Relaxed structures from a DFT study of interstitial N at the 1/2⟨111⟩ screw dislocation in Fe (Im-3m)

They can include metastable forms and reference structures, such as a clean host or a free molecule. Learned potentials proposed many of the starting structures, and made any amorphous part.

The defect in the dipole's cell (Fe405N, net moment 921.9 μB), relaxed in RPBE with the first 213 atoms held:
406
Lattice="17.6012 -18.291 1.1845 17.6012 18.291 -1.1845 0 0 7.4357" pbc="T T T"
Fe 18.175 15.226 -0.95
Fe 10.001 9.145 -0.533
Fe 13.5 7.113 -0.365
Fe 13.5 11.173 -0.357
Fe 16.994 9.142 -0.29
Fe 20.509 11.158 -0.287
Fe 16.999 13.2 -0.214
Fe 20.507 15.203 -0.15
Fe 5.326 5.087 -0.002
Fe 13.578 -1.058 0.101
Fe 8.832 3.096 0.226
Fe 8.832 7.13 0.232
Fe 4.082 -1.06 0.307
Fe 10.033 -3.1 0.448
Fe 12.335 9.144 0.402
Fe 10.02 -7.131 0.517
Fe 12.337 5.082 0.456
Fe 15.829 7.112 0.529
Fe 19.336 9.142 0.537
Fe 15.829 11.173 0.539
Fe 22.871 11.155 0.459
Fe 7.635 1 0.646
Fe 19.335 13.184 0.61
Fe 4.149 3.038 0.658
Fe 6.449 -5.12 0.797
Fe 12.371 0.982 0.752
Fe 6.41 -1.088 1.049
Fe 7.658 5.109 0.974
Fe 19.435 -11.172 1.117
Fe 15.928 -9.142 1.119
Fe 19.435 -7.112 1.126
Fe 15.928 -5.101 1.067
Fe 12.411 -3.106 1.088
Fe 12.393 -7.132 1.207
Fe 11.17 7.123 1.181
Fe 22.929 -9.143 1.254
Fe 2.956 0.995 1.304
Fe 11.175 3.049 1.299
Fe 14.663 9.142 1.315
Fe 8.831 -5.116 1.43
Fe 8.832 -1.082 1.44
Fe 14.667 5.076 1.375
Fe 18.164 11.166 1.39
Fe 21.682 13.169 1.386
Fe 18.175 15.226 1.529
Fe 14.706 0.994 1.598
Fe 6.487 3.052 1.626
Fe 18.23 -17.275 1.661
Fe 5.251 -3.109 1.784
Fe 14.756 -3.084 1.84
Fe 11.251 -1.086 1.834
Fe 18.265 -13.2 1.869
Fe 18.27 -9.142 1.946
Fe 10.001 9.145 1.945
Fe 21.764 -11.173 2.012
Fe 14.754 -7.127 1.953
Fe 1.757 -1.038 1.991
Fe 10.005 5.107 1.962
Fe 11.213 -5.118 2.063
Fe 13.5 7.113 2.113
Fe 13.5 11.173 2.122
Fe 25.263 -9.144 2.189
Fe 5.29 0.982 2.15
Fe 16.994 9.142 2.188
Fe 20.509 11.158 2.192
Fe 7.643 -7.132 2.333
Fe 10.025 0.998 2.265
Fe 13.513 3.035 2.261
Fe 16.999 13.2 2.265
Fe 20.507 15.203 2.328
Fe 7.629 -3.101 2.423
Fe 5.326 5.086 2.477
Fe 13.578 -1.058 2.58
Fe 20.597 -13.209 2.74
Fe 17.101 -11.165 2.743
Fe 8.832 3.096 2.705
Fe 8.832 7.13 2.711
Fe 13.573 -9.143 2.822
Fe 20.601 -9.142 2.82
Fe 17.1 -7.119 2.755
Fe 13.581 -5.117 2.77
Fe 4.082 -1.06 2.785
Fe 24.094 -11.165 2.946
Fe 10.033 -3.1 2.927
Fe 12.337 5.082 2.934
Fe 12.335 9.143 2.881
Fe 22.871 11.155 2.938
Fe 10.02 -7.131 2.995
Fe 15.829 7.112 3.008
Fe 19.336 9.142 3.016
Fe 15.829 11.173 3.018
Fe 7.635 1 3.124
Fe 4.149 3.038 3.136
Fe 19.335 13.184 3.089
Fe 12.371 0.982 3.231
Fe 6.449 -5.12 3.276
Fe 19.419 -15.244 3.441
Fe 15.928 -5.101 3.546
Fe 6.41 -1.088 3.527
Fe 7.658 5.109 3.453
Fe 19.435 -11.172 3.595
Fe 15.928 -9.142 3.596
Fe 19.435 -7.112 3.605
Fe 12.411 -3.106 3.567
Fe 22.929 -9.143 3.732
Fe 12.393 -7.132 3.685
Fe 11.17 7.123 3.659
Fe 2.956 0.995 3.783
Fe 11.175 3.049 3.777
Fe 14.663 9.142 3.793
Fe 8.831 -5.116 3.909
Fe 8.831 -1.082 3.919
Fe 14.667 5.076 3.853
Fe 18.164 11.166 3.868
Fe 21.682 13.169 3.865
Fe 18.175 15.226 4.007
Fe 18.23 -17.275 4.14
Fe 14.706 0.994 4.076
Fe 6.487 3.052 4.104
Fe 18.265 -13.2 4.348
Fe 5.251 -3.109 4.263
Fe 14.755 -3.084 4.319
Fe 11.251 -1.086 4.313
Fe 18.27 -9.142 4.425
Fe 14.754 -7.127 4.431
Fe 10.005 5.107 4.44
Fe 10.001 9.145 4.424
Fe 21.764 -11.173 4.492
Fe 11.213 -5.118 4.542
Fe 1.757 -1.038 4.47
Fe 5.29 0.982 4.629
Fe 13.5 7.113 4.592
Fe 13.5 11.173 4.6
Fe 25.263 -9.144 4.668
Fe 10.025 0.998 4.744
Fe 13.513 3.035 4.74
Fe 16.994 9.142 4.667
Fe 20.509 11.158 4.67
Fe 16.999 13.2 4.744
Fe 7.643 -7.132 4.812
Fe 20.507 15.203 4.807
Fe 7.629 -3.101 4.901
Fe 5.326 5.087 4.956
Fe 13.578 -1.058 5.058
Fe 20.597 -13.209 5.218
Fe 17.1 -11.165 5.223
Fe 17.1 -7.119 5.234
Fe 13.581 -5.117 5.249
Fe 8.832 3.096 5.183
Fe 8.832 7.13 5.19
Fe 13.573 -9.143 5.3
Fe 20.601 -9.142 5.298
Fe 4.082 -1.06 5.263
Fe 24.094 -11.165 5.425
Fe 10.033 -3.1 5.405
Fe 12.337 5.082 5.413
Fe 12.335 9.144 5.36
Fe 22.871 11.155 5.416
Fe 10.02 -7.131 5.474
Fe 15.829 7.112 5.486
Fe 19.336 9.142 5.494
Fe 15.829 11.173 5.496
Fe 7.635 1 5.603
Fe 4.149 3.038 5.614
Fe 19.335 13.184 5.568
Fe 12.371 0.982 5.71
Fe 6.449 -5.12 5.755
Fe 19.419 -15.244 5.918
Fe 7.658 5.109 5.932
Fe 15.928 -5.101 6.024
Fe 12.411 -3.106 6.045
Fe 6.41 -1.088 6.005
Fe 19.435 -11.172 6.074
Fe 15.928 -9.142 6.075
Fe 19.435 -7.112 6.084
Fe 11.17 7.123 6.138
Fe 22.929 -9.143 6.211
Fe 12.393 -7.132 6.164
Fe 2.956 0.995 6.262
Fe 11.175 3.049 6.256
Fe 14.667 5.076 6.332
Fe 14.663 9.142 6.272
Fe 18.164 11.166 6.347
Fe 21.682 13.169 6.343
Fe 8.831 -5.116 6.387
Fe 8.831 -1.082 6.398
Fe 18.23 -17.275 6.618
Fe 14.706 0.994 6.555
Fe 6.487 3.052 6.583
Fe 5.251 -3.109 6.742
Fe 18.265 -13.2 6.825
Fe 14.755 -3.084 6.796
Fe 11.251 -1.086 6.792
Fe 18.27 -9.142 6.903
Fe 14.754 -7.127 6.91
Fe 1.757 -1.038 6.949
Fe 10.005 5.107 6.919
Fe 21.764 -11.173 6.969
Fe 11.213 -5.118 7.021
Fe 25.263 -9.144 7.146
Fe 5.29 0.982 7.108
Fe 10.025 0.998 7.223
Fe 13.513 3.035 7.219
Fe 7.643 -7.132 7.291
Fe 7.629 -3.101 7.38
Fe 20.597 -13.209 7.696
Fe 17.1 -11.165 7.701
Fe 17.1 -7.119 7.711
Fe 13.581 -5.117 7.726
Fe 13.573 -9.143 7.778
Fe 20.601 -9.142 7.776
Fe 24.094 -11.165 7.903
Fe 19.419 -15.244 8.397
Fe 24.059 9.143 -0.443
Fe 20.506 7.132 -0.291
Fe 20.488 3.087 -0.167
Fe 16.995 5.087 -0.232
Fe 30.039 3.114 -0.126
Fe 17.026 1.013 -0.05
Fe 23.861 1.081 -0.004
Fe 17.04 17.275 -0.004
Fe 20.534 -1.004 0.069
Fe 26.532 1.107 0.164
Fe 26.438 5.11 0.226
Fe 24.091 -3.029 0.325
Fe 32.32 -0.998 0.351
Fe 24.095 -7.121 0.469
Fe 22.871 7.131 0.456
Fe 28.889 1.092 0.617
Fe 22.817 3.122 0.611
Fe 19.326 5.106 0.597
Fe 27.606 -5.109 0.671
Fe 15.841 3.044 0.662
Fe 15.849 15.242 0.692
Fe 19.343 1.034 0.77
Fe 15.9 -1.038 0.896
Fe 22.86 -0.998 0.918
Fe 28.827 5.128 0.855
Fe 15.934 -13.182 1.046
Fe 19.41 -3.05 0.997
Fe 31.122 -3.043 0.992
Fe 27.638 -1 0.973
Fe 25.244 7.128 1.142
Fe 12.397 -11.151 1.194
Fe 22.927 -5.079 1.187
Fe 25.229 3.103 1.229
Fe 11.17 11.163 1.185
Fe 21.691 9.145 1.316
Fe 8.831 -9.147 1.421
Fe 26.432 -7.13 1.419
Fe 26.437 -3.096 1.408
Fe 31.205 1.061 1.355
Fe 21.67 5.128 1.381
Fe 18.161 7.121 1.383
Fe 14.669 13.207 1.393
Fe 18.167 3.063 1.501
Fe 21.661 1.054 1.588
Fe 29.94 -5.09 1.65
Fe 18.218 -1.018 1.713
Fe 27.658 3.114 1.696
Fe 14.771 -15.2 1.81
Fe 25.228 -0.995 1.801
Fe 27.623 7.134 1.802
Fe 14.757 -11.155 1.942
Fe 18.262 -5.088 1.89
Fe 21.74 -3.043 1.866
Fe 21.764 -7.113 2.017
Fe 29.989 -0.987 1.974
Fe 24.059 9.143 2.036
Fe 11.206 -9.143 2.1
Fe 33.517 1.038 2.146
Fe 24.045 5.116 2.085
Fe 25.258 -5.106 2.159
Fe 16.995 5.087 2.247
Fe 20.507 7.132 2.189
Fe 20.494 3.086 2.311
Fe 17.026 1.013 2.428
Fe 24.007 1.067 2.388
Fe 30.029 3.111 2.351
Fe 28.782 -3.059 2.491
Fe 20.539 -1.003 2.546
Fe 17.039 17.275 2.474
Fe 17.094 -15.225 2.607
Fe 17.083 -3.065 2.64
Fe 26.473 1.072 2.58
Fe 13.591 -13.165 2.748
Fe 26.438 5.118 2.705
Fe 20.593 -5.08 2.755
Fe 24.081 -3.05 2.806
Fe 32.317 -0.998 2.828
Fe 24.094 -7.122 2.948
Fe 22.869 7.133 2.936
Fe 28.872 1.085 3.092
Fe 15.841 3.044 3.14
Fe 22.841 3.104 3.079
Fe 19.328 5.105 3.076
Fe 27.608 -5.113 3.15
Fe 19.343 1.034 3.248
Fe 15.849 15.242 3.17
Fe 28.828 5.13 3.332
Fe 15.899 -1.039 3.375
Fe 22.869 -0.996 3.386
Fe 27.644 -1.018 3.448
Fe 15.934 -13.183 3.524
Fe 19.409 -3.049 3.475
Fe 31.122 -3.044 3.469
Fe 25.243 7.128 3.622
Fe 12.397 -11.151 3.673
Fe 22.925 -5.083 3.667
Fe 25.242 3.09 3.684
Fe 11.169 11.164 3.664
Fe 31.197 1.06 3.832
Fe 21.691 9.144 3.794
Fe 8.831 -9.146 3.9
Fe 26.432 -7.13 3.898
Fe 26.435 -3.105 3.885
Fe 21.676 5.119 3.858
Fe 18.162 7.121 3.861
Fe 14.669 13.207 3.871
Fe 18.165 3.063 3.979
Fe 29.94 -5.09 4.129
Fe 21.67 1.052 4.058
Fe 18.216 -1.018 4.19
Fe 25.232 -1.013 4.249
Fe 27.673 3.114 4.16
Fe 14.767 -15.201 4.287
Fe 21.739 -3.044 4.344
Fe 27.622 7.132 4.281
Fe 14.757 -11.155 4.42
Fe 18.262 -5.088 4.369
Fe 21.764 -7.113 4.496
Fe 29.994 -0.991 4.45
Fe 24.059 9.143 4.515
Fe 11.206 -9.142 4.579
Fe 25.256 -5.106 4.639
Fe 33.516 1.038 4.623
Fe 24.049 5.108 4.562
Fe 16.995 5.087 4.725
Fe 20.507 7.13 4.667
Fe 23.975 1.053 4.832
Fe 20.49 3.084 4.787
Fe 30.034 3.113 4.829
Fe 17.025 1.013 4.906
Fe 28.784 -3.062 4.971
Fe 20.533 -1.003 5.021
Fe 26.599 1.051 4.969
Fe 17.039 17.274 4.952
Fe 17.094 -15.224 5.085
Fe 17.083 -3.065 5.119
Fe 13.591 -13.165 5.226
Fe 20.593 -5.08 5.234
Fe 26.433 5.099 5.186
Fe 24.081 -3.045 5.286
Fe 32.32 -0.999 5.307
Fe 24.094 -7.122 5.427
Fe 22.871 7.13 5.413
Fe 27.604 -5.107 5.63
Fe 28.906 1.082 5.574
Fe 15.84 3.044 5.618
Fe 22.825 3.109 5.553
Fe 19.328 5.105 5.554
Fe 15.849 15.242 5.649
Fe 19.337 1.035 5.724
Fe 28.828 5.129 5.809
Fe 31.122 -3.044 5.949
Fe 15.899 -1.038 5.854
Fe 22.846 -1.004 5.863
Fe 27.671 -1.024 5.931
Fe 15.934 -13.182 6.003
Fe 19.409 -3.05 5.954
Fe 22.926 -5.08 6.146
Fe 25.245 7.125 6.1
Fe 11.169 11.164 6.142
Fe 12.397 -11.15 6.151
N 25.252 1.07 6.235
Fe 25.236 3.054 6.175
Fe 31.211 1.062 6.313
Fe 21.674 5.123 6.338
Fe 18.162 7.121 6.34
Fe 21.691 9.144 6.272
Fe 14.669 13.207 6.35
Fe 8.831 -9.147 6.379
Fe 26.432 -7.129 6.377
Fe 26.424 -3.077 6.365
Fe 21.64 1.052 6.535
Fe 18.164 3.063 6.458
Fe 29.94 -5.09 6.608
Fe 27.68 3.121 6.65
Fe 18.217 -1.018 6.669
Fe 25.212 -0.948 6.743
Fe 14.771 -15.199 6.766
Fe 18.262 -5.088 6.848
Fe 21.739 -3.044 6.825
Fe 27.622 7.132 6.759
Fe 14.757 -11.155 6.899
Fe 29.996 -0.988 6.935
Fe 21.765 -7.112 6.975
Fe 24.054 5.1 7.036
Fe 11.205 -9.143 7.058
Fe 25.258 -5.1 7.117
Fe 33.519 1.038 7.103
Fe 28.783 -3.057 7.451
Fe 17.094 -15.224 7.564
Fe 17.083 -3.064 7.597
Fe 13.593 -13.164 7.704
Fe 20.593 -5.08 7.712

The defect in the dipole's cell (Fe405N, net moment 921.9 μB), relaxed in RPBE with the first 213 atoms held:
406
Lattice="17.6012 -18.291 1.1845 17.6012 18.291 -1.1845 0 0 7.4357" pbc="T T T"
Fe 13.5 7.113 -0.365
Fe 16.994 9.142 -0.29
Fe 20.509 11.158 -0.287
Fe 16.999 5.085 -0.235
Fe 17.034 1.014 -0.053
Fe 20.507 15.203 -0.15
Fe 5.326 5.087 -0.002
Fe 13.578 -1.058 0.101
Fe 8.832 3.096 0.226
Fe 8.832 7.13 0.232
Fe 4.082 -1.06 0.307
Fe 10.033 -3.1 0.448
Fe 10.02 -7.131 0.517
Fe 12.337 5.082 0.456
Fe 15.829 7.112 0.529
Fe 19.336 9.142 0.537
Fe 22.871 11.155 0.459
Fe 7.635 1 0.646
Fe 19.335 13.184 0.61
Fe 4.149 3.038 0.658
Fe 15.845 3.043 0.66
Fe 6.449 -5.12 0.797
Fe 12.371 0.982 0.752
Fe 15.905 -1.037 0.896
Fe 6.41 -1.088 1.049
Fe 7.658 5.109 0.974
Fe 19.435 -11.172 1.117
Fe 15.928 -9.142 1.119
Fe 19.435 -7.112 1.126
Fe 15.928 -5.101 1.067
Fe 12.411 -3.106 1.088
Fe 12.393 -7.132 1.207
Fe 11.17 7.123 1.181
Fe 22.929 -9.143 1.254
Fe 2.956 0.995 1.304
Fe 11.175 3.049 1.299
Fe 14.663 9.142 1.315
Fe 21.691 9.143 1.312
Fe 8.831 -5.116 1.43
Fe 8.832 -1.082 1.44
Fe 14.667 5.076 1.375
Fe 18.164 7.119 1.379
Fe 18.164 11.166 1.39
Fe 21.682 13.169 1.386
Fe 14.706 0.994 1.598
Fe 6.487 3.052 1.626
Fe 5.251 -3.109 1.784
Fe 14.756 -3.084 1.84
Fe 11.251 -1.086 1.834
Fe 18.265 -13.2 1.869
Fe 18.27 -9.142 1.946
Fe 18.265 -5.085 1.89
Fe 21.764 -11.173 2.012
Fe 14.754 -7.127 1.953
Fe 1.757 -1.038 1.991
Fe 10.005 5.107 1.962
Fe 11.213 -5.118 2.063
Fe 13.5 7.113 2.113
Fe 5.29 0.982 2.15
Fe 16.999 5.085 2.244
Fe 16.994 9.142 2.188
Fe 20.509 11.158 2.192
Fe 7.643 -7.132 2.333
Fe 10.025 0.998 2.265
Fe 13.513 3.035 2.261
Fe 20.507 15.203 2.328
Fe 7.629 -3.101 2.423
Fe 17.034 1.014 2.425
Fe 5.326 5.086 2.477
Fe 17.088 -3.061 2.639
Fe 13.578 -1.058 2.58
Fe 20.597 -13.209 2.74
Fe 17.101 -11.165 2.743
Fe 8.832 3.096 2.705
Fe 8.832 7.13 2.711
Fe 13.573 -9.143 2.822
Fe 20.601 -9.142 2.82
Fe 17.1 -7.119 2.755
Fe 13.581 -5.117 2.77
Fe 4.082 -1.06 2.785
Fe 24.094 -11.165 2.946
Fe 10.033 -3.1 2.927
Fe 12.337 5.082 2.934
Fe 22.871 11.155 2.938
Fe 10.02 -7.131 2.995
Fe 15.829 7.112 3.008
Fe 19.336 9.142 3.016
Fe 7.635 1 3.124
Fe 4.149 3.038 3.136
Fe 15.845 3.043 3.138
Fe 19.335 13.184 3.089
Fe 12.371 0.982 3.231
Fe 6.449 -5.12 3.276
Fe 19.419 -15.244 3.441
Fe 15.905 -1.037 3.375
Fe 15.928 -5.101 3.546
Fe 6.41 -1.088 3.527
Fe 7.658 5.109 3.453
Fe 19.435 -11.172 3.595
Fe 15.928 -9.142 3.596
Fe 19.435 -7.112 3.605
Fe 12.411 -3.106 3.567
Fe 22.929 -9.143 3.732
Fe 12.393 -7.132 3.685
Fe 11.17 7.123 3.659
Fe 2.956 0.995 3.783
Fe 11.175 3.049 3.777
Fe 14.663 9.142 3.793
Fe 21.691 9.143 3.791
Fe 8.831 -5.116 3.909
Fe 8.831 -1.082 3.919
Fe 14.667 5.076 3.853
Fe 18.164 7.119 3.858
Fe 18.164 11.166 3.868
Fe 21.682 13.169 3.865
Fe 14.706 0.994 4.076
Fe 6.487 3.052 4.104
Fe 18.265 -13.2 4.348
Fe 5.251 -3.109 4.263
Fe 14.755 -3.084 4.319
Fe 11.251 -1.086 4.313
Fe 18.27 -9.142 4.425
Fe 14.754 -7.127 4.431
Fe 18.265 -5.085 4.37
Fe 10.005 5.107 4.44
Fe 21.764 -11.173 4.492
Fe 11.213 -5.118 4.542
Fe 1.757 -1.038 4.47
Fe 5.29 0.982 4.629
Fe 13.5 7.113 4.592
Fe 10.025 0.998 4.744
Fe 13.513 3.035 4.74
Fe 16.999 5.085 4.722
Fe 16.994 9.142 4.667
Fe 20.509 11.158 4.67
Fe 7.643 -7.132 4.812
Fe 20.507 15.203 4.807
Fe 7.629 -3.101 4.901
Fe 17.034 1.014 4.904
Fe 5.326 5.087 4.956
Fe 17.088 -3.061 5.119
Fe 13.578 -1.058 5.058
Fe 20.597 -13.209 5.218
Fe 17.1 -11.165 5.223
Fe 17.1 -7.119 5.234
Fe 13.581 -5.117 5.249
Fe 8.832 3.096 5.183
Fe 8.832 7.13 5.19
Fe 13.573 -9.143 5.3
Fe 20.601 -9.142 5.298
Fe 4.082 -1.06 5.263
Fe 24.094 -11.165 5.425
Fe 10.033 -3.1 5.405
Fe 12.337 5.082 5.413
Fe 22.871 11.155 5.416
Fe 10.02 -7.131 5.474
Fe 15.829 7.112 5.486
Fe 19.336 9.142 5.494
Fe 7.635 1 5.603
Fe 4.149 3.038 5.614
Fe 15.845 3.043 5.617
Fe 19.335 13.184 5.568
Fe 12.371 0.982 5.71
Fe 6.449 -5.12 5.755
Fe 19.419 -15.244 5.918
Fe 15.905 -1.037 5.853
Fe 7.658 5.109 5.932
Fe 15.928 -5.101 6.024
Fe 12.411 -3.106 6.045
Fe 6.41 -1.088 6.005
Fe 19.435 -11.172 6.074
Fe 15.928 -9.142 6.075
Fe 19.435 -7.112 6.084
Fe 11.17 7.123 6.138
Fe 22.929 -9.143 6.211
Fe 12.393 -7.132 6.164
Fe 2.956 0.995 6.262
Fe 11.175 3.049 6.256
Fe 14.667 5.076 6.332
Fe 18.164 7.119 6.337
Fe 14.663 9.142 6.272
Fe 21.691 9.143 6.27
Fe 18.164 11.166 6.347
Fe 21.682 13.169 6.343
Fe 8.831 -5.116 6.387
Fe 8.831 -1.082 6.398
Fe 14.706 0.994 6.555
Fe 6.487 3.052 6.583
Fe 5.251 -3.109 6.742
Fe 18.265 -13.2 6.825
Fe 18.265 -5.085 6.848
Fe 14.755 -3.084 6.796
Fe 11.251 -1.086 6.792
Fe 18.27 -9.142 6.903
Fe 14.754 -7.127 6.91
Fe 1.757 -1.038 6.949
Fe 10.005 5.107 6.919
Fe 21.764 -11.173 6.969
Fe 11.213 -5.118 7.021
Fe 5.29 0.982 7.108
Fe 10.025 0.998 7.223
Fe 13.513 3.035 7.219
Fe 7.643 -7.132 7.291
Fe 7.629 -3.101 7.38
Fe 17.088 -3.061 7.596
Fe 20.597 -13.209 7.696
Fe 17.1 -11.165 7.701
Fe 17.1 -7.119 7.711
Fe 13.581 -5.117 7.726
Fe 13.573 -9.143 7.778
Fe 20.601 -9.142 7.776
Fe 24.094 -11.165 7.903
Fe 19.419 -15.244 8.397
Fe 18.177 15.222 -0.976
Fe 9.999 9.141 -0.539
Fe 24.053 9.152 -0.424
Fe 13.504 11.158 -0.383
Fe 24.01 5.152 -0.305
Fe 20.502 7.131 -0.28
Fe 17.004 13.192 -0.242
Fe 20.501 3.079 -0.137
Fe 17.032 17.267 -0.062
Fe 24.009 1.076 0.014
Fe 20.568 -1.002 0.115
Fe 28.773 0.974 0.123
Fe 32.306 -1.023 0.221
Fe 26.403 5.138 0.334
Fe 24.101 -3.043 0.384
Fe 12.335 9.138 0.394
Fe 24.092 -7.124 0.474
Fe 22.854 7.147 0.491
Fe 15.834 11.164 0.521
Fe 27.605 -5.13 0.648
Fe 19.329 5.1 0.608
Fe 15.851 15.227 0.623
Fe 22.827 3.108 0.672
Fe 27.68 -1.208 0.801
Fe 19.364 1.03 0.798
Fe 31.129 -3.082 0.884
Fe 28.813 5.122 0.864
Fe 15.933 -13.187 1.029
Fe 19.422 -3.045 1.018
Fe 22.909 -0.995 1.015
Fe 26.331 1.097 0.969
Fe 12.395 -11.155 1.197
Fe 22.926 -5.083 1.213
Fe 31.135 1.029 1.172
Fe 25.228 7.146 1.195
Fe 11.169 11.155 1.166
Fe 14.678 13.187 1.341
Fe 8.829 -9.142 1.44
Fe 26.429 -7.136 1.413
Fe 26.427 -3.125 1.411
Fe 25.16 3.137 1.429
Fe 21.664 5.123 1.416
Fe 18.175 3.058 1.511
Fe 18.177 15.222 1.502
Fe 18.224 -17.279 1.635
Fe 29.948 -5.119 1.595
Fe 21.696 1.047 1.647
Fe 14.755 -15.216 1.748
Fe 29.979 -1.053 1.734
Fe 18.233 -1.017 1.729
Fe 27.602 3.105 1.812
Fe 27.615 7.138 1.834
Fe 14.759 -11.156 1.934
Fe 21.756 -3.04 1.915
Fe 9.999 9.142 1.939
Fe 21.763 -7.113 2.024
Fe 25.249 -1.029 2.025
Fe 11.206 -9.143 2.109
Fe 33.489 1.025 2.061
Fe 24.053 9.153 2.055
Fe 13.505 11.158 2.094
Fe 25.262 -9.146 2.186
Fe 25.254 -5.117 2.17
Fe 24.014 5.148 2.172
Fe 20.502 7.132 2.199
Fe 17.004 13.192 2.236
Fe 20.503 3.078 2.342
Fe 30.026 3.109 2.273
Fe 28.791 -3.109 2.4
Fe 17.031 17.267 2.416
Fe 24.027 1.06 2.496
Fe 17.088 -15.23 2.579
Fe 20.566 -1.003 2.593
Fe 28.804 1.008 2.614
Fe 13.588 -13.168 2.722
Fe 32.305 -1.022 2.698
Fe 20.597 -5.078 2.772
Fe 26.406 5.131 2.809
Fe 24.091 -3.059 2.868
Fe 12.335 9.138 2.872
Fe 24.092 -7.124 2.953
Fe 22.855 7.145 2.971
Fe 15.834 11.164 3
Fe 27.603 -5.124 3.126
Fe 22.835 3.101 3.149
Fe 19.33 5.1 3.086
Fe 15.851 15.226 3.101
Fe 27.62 -1.073 3.193
Fe 19.364 1.029 3.277
Fe 28.814 5.123 3.34
Fe 31.126 -3.078 3.361
Fe 26.389 1.063 3.387
Fe 15.934 -13.185 3.507
Fe 19.422 -3.046 3.497
Fe 22.902 -0.999 3.495
Fe 11.17 11.153 3.644
Fe 12.395 -11.155 3.676
Fe 22.925 -5.086 3.693
Fe 31.158 1.03 3.653
Fe 25.229 7.144 3.672
Fe 14.678 13.186 3.818
Fe 8.828 -9.142 3.919
Fe 26.43 -7.134 3.892
Fe 26.431 -3.096 3.879
Fe 25.175 3.127 3.904
Fe 21.667 5.12 3.893
Fe 18.175 3.058 3.989
Fe 18.177 15.221 3.981
Fe 18.224 -17.279 4.113
Fe 29.948 -5.119 4.073
Fe 21.694 1.048 4.125
Fe 14.76 -15.213 4.227
Fe 18.233 -1.017 4.207
Fe 29.973 -1.046 4.202
Fe 27.615 3.119 4.286
Fe 27.616 7.139 4.312
Fe 14.76 -11.155 4.412
Fe 21.756 -3.041 4.396
Fe 9.999 9.142 4.418
Fe 21.764 -7.113 4.503
Fe 25.254 -1.011 4.48
Fe 33.494 1.025 4.54
Fe 24.053 9.152 4.533
Fe 11.205 -9.143 4.587
Fe 25.259 -5.107 4.646
Fe 24.018 5.141 4.649
Fe 13.505 11.158 4.573
Fe 25.262 -9.145 4.665
Fe 30.035 3.113 4.749
Fe 20.502 7.131 4.677
Fe 17.004 13.192 4.715
Fe 20.502 3.078 4.82
Fe 28.787 -3.1 4.87
Fe 17.032 17.267 4.895
Fe 24.021 1.073 4.961
Fe 17.089 -15.231 5.058
Fe 20.568 -1.003 5.073
Fe 28.82 1.023 5.063
Fe 13.591 -13.164 5.201
Fe 32.306 -1.022 5.175
Fe 20.597 -5.078 5.251
Fe 24.097 -3.051 5.346
Fe 26.407 5.138 5.285
Fe 24.093 -7.122 5.431
Fe 22.856 7.145 5.447
Fe 12.335 9.137 5.351
Fe 15.834 11.164 5.478
Fe 27.607 -5.127 5.602
Fe 27.649 -1.094 5.637
Fe 22.831 3.104 5.627
Fe 19.33 5.1 5.564
Fe 15.852 15.226 5.58
Fe 31.129 -3.084 5.836
Fe 19.363 1.029 5.755
Fe 26.345 1.186 5.776
Fe 28.816 5.127 5.82
Fe 15.935 -13.186 5.986
Fe 19.422 -3.046 5.976
Fe 22.92 -0.993 5.976
Fe 31.153 1.028 6.133
Fe 11.17 11.152 6.123
Fe 12.395 -11.154 6.154
Fe 22.927 -5.083 6.17
Fe 25.229 7.146 6.151
Fe 14.678 13.186 6.297
Fe 8.829 -9.142 6.397
Fe 26.43 -7.134 6.37
Fe 26.434 -3.112 6.353
Fe 25.16 3.158 6.386
Fe 21.663 5.122 6.372
Fe 29.95 -5.124 6.549
Fe 18.175 3.058 6.468
Fe 18.224 -17.279 6.592
Fe 21.694 1.048 6.602
Fe 14.761 -15.215 6.706
Fe 29.992 -1.063 6.679
Fe 18.234 -1.017 6.686
Fe 27.608 3.145 6.769
Fe 27.616 7.139 6.791
Fe 14.759 -11.156 6.891
Fe 21.758 -3.038 6.873
Fe 21.764 -7.112 6.981
Fe 25.288 -0.996 6.971
N 26.997 0.003 7.039
Fe 33.491 1.025 7.02
Fe 11.206 -9.144 7.065
Fe 25.262 -9.146 7.143
Fe 25.257 -5.111 7.126
Fe 30.016 3.087 7.229
Fe 28.802 -3.126 7.347
Fe 17.089 -15.231 7.537
Fe 13.588 -13.171 7.681
Fe 20.597 -5.077 7.729
